Relaxed structures: Cs2Ag2TiS4

In Cs2Ag2TiS4, a fraction x of the Ag atoms was replaced by Au. Every composition used one cell of 9 atoms with 2 of these sites, and the atoms and the lattice relaxed.

Cs2Ag2TiS4 (C222), relaxed in rVV10 (VASP):
{"group": "C222", "cell": {"a": 6.095, "b": 13.726, "c": 6.058}, "sites": [["Ag", "2a", 0, 0, 0], ["Ag", "2c", 0, 0.5, 0.5], ["Cs", "4k", 0.25, 0.25, 0.2753], ["S", "8l", 0.216, 0.3978, 0.7857], ["Ti", "2b", 0, 0.5, 0]]}

Cs2Ag2TiS4 (C222), relaxed in rSCAN (GPAW):
{"group": "C222", "cell": {"a": 6.07, "b": 13.855, "c": 6.037}, "sites": [["Ag", "2a", 0, 0, 0], ["Ag", "2c", 0, 0.5, 0.5], ["Cs", "4k", 0.25, 0.25, 0.2712], ["S", "8l", 0.2153, 0.4009, 0.7858], ["Ti", "2b", 0, 0.5, 0]]}

Cs2AgAuTiS4 (C222), relaxed in PBEsol (our DFT code):
{"group": "C222", "cell": {"a": 5.851, "b": 13.666, "c": 5.949}, "sites": [["Ag", "2c", 0, 0.5, 0.5], ["Au", "2a", 0, 0, 0], ["Cs", "4k", 0.25, 0.25, 0.2661], ["S", "8l", 0.222, 0.3997, 0.7812], ["Ti", "2b", 0, 0.5, 0]]}

Cs2AgAuTiS4 (C222), relaxed in rVV10 (VASP):
{"group": "C222", "cell": {"a": 5.999, "b": 13.746, "c": 6.087}, "sites": [["Ag", "2c", 0, 0.5, 0.5], ["Au", "2a", 0, 0, 0], ["Cs", "4k", 0.25, 0.25, 0.2727], ["S", "8l", 0.2182, 0.3975, 0.7845], ["Ti", "2b", 0, 0.5, 0]]}

Cs2AgAuTiS4 (C222), relaxed in rSCAN (GPAW):
{"group": "C222", "cell": {"a": 5.958, "b": 13.876, "c": 6.066}, "sites": [["Ag", "2c", 0, 0.5, 0.5], ["Au", "2a", 0, 0, 0], ["Cs", "4k", 0.25, 0.25, 0.2681], ["S", "8l", 0.2181, 0.4007, 0.7847], ["Ti", "2b", 0, 0.5, 0]]}

Cs2Au2TiS4 (C222), relaxed in PBEsol (our DFT code):
{"group": "C222", "cell": {"a": 5.883, "b": 13.628, "c": 5.867}, "sites": [["Au", "2a", 0, 0, 0], ["Au", "2c", 0, 0.5, 0.5], ["Cs", "4k", 0.25, 0.25, 0.2686], ["S", "8l", 0.2227, 0.3997, 0.7784], ["Ti", "2b", 0, 0.5, 0]]}
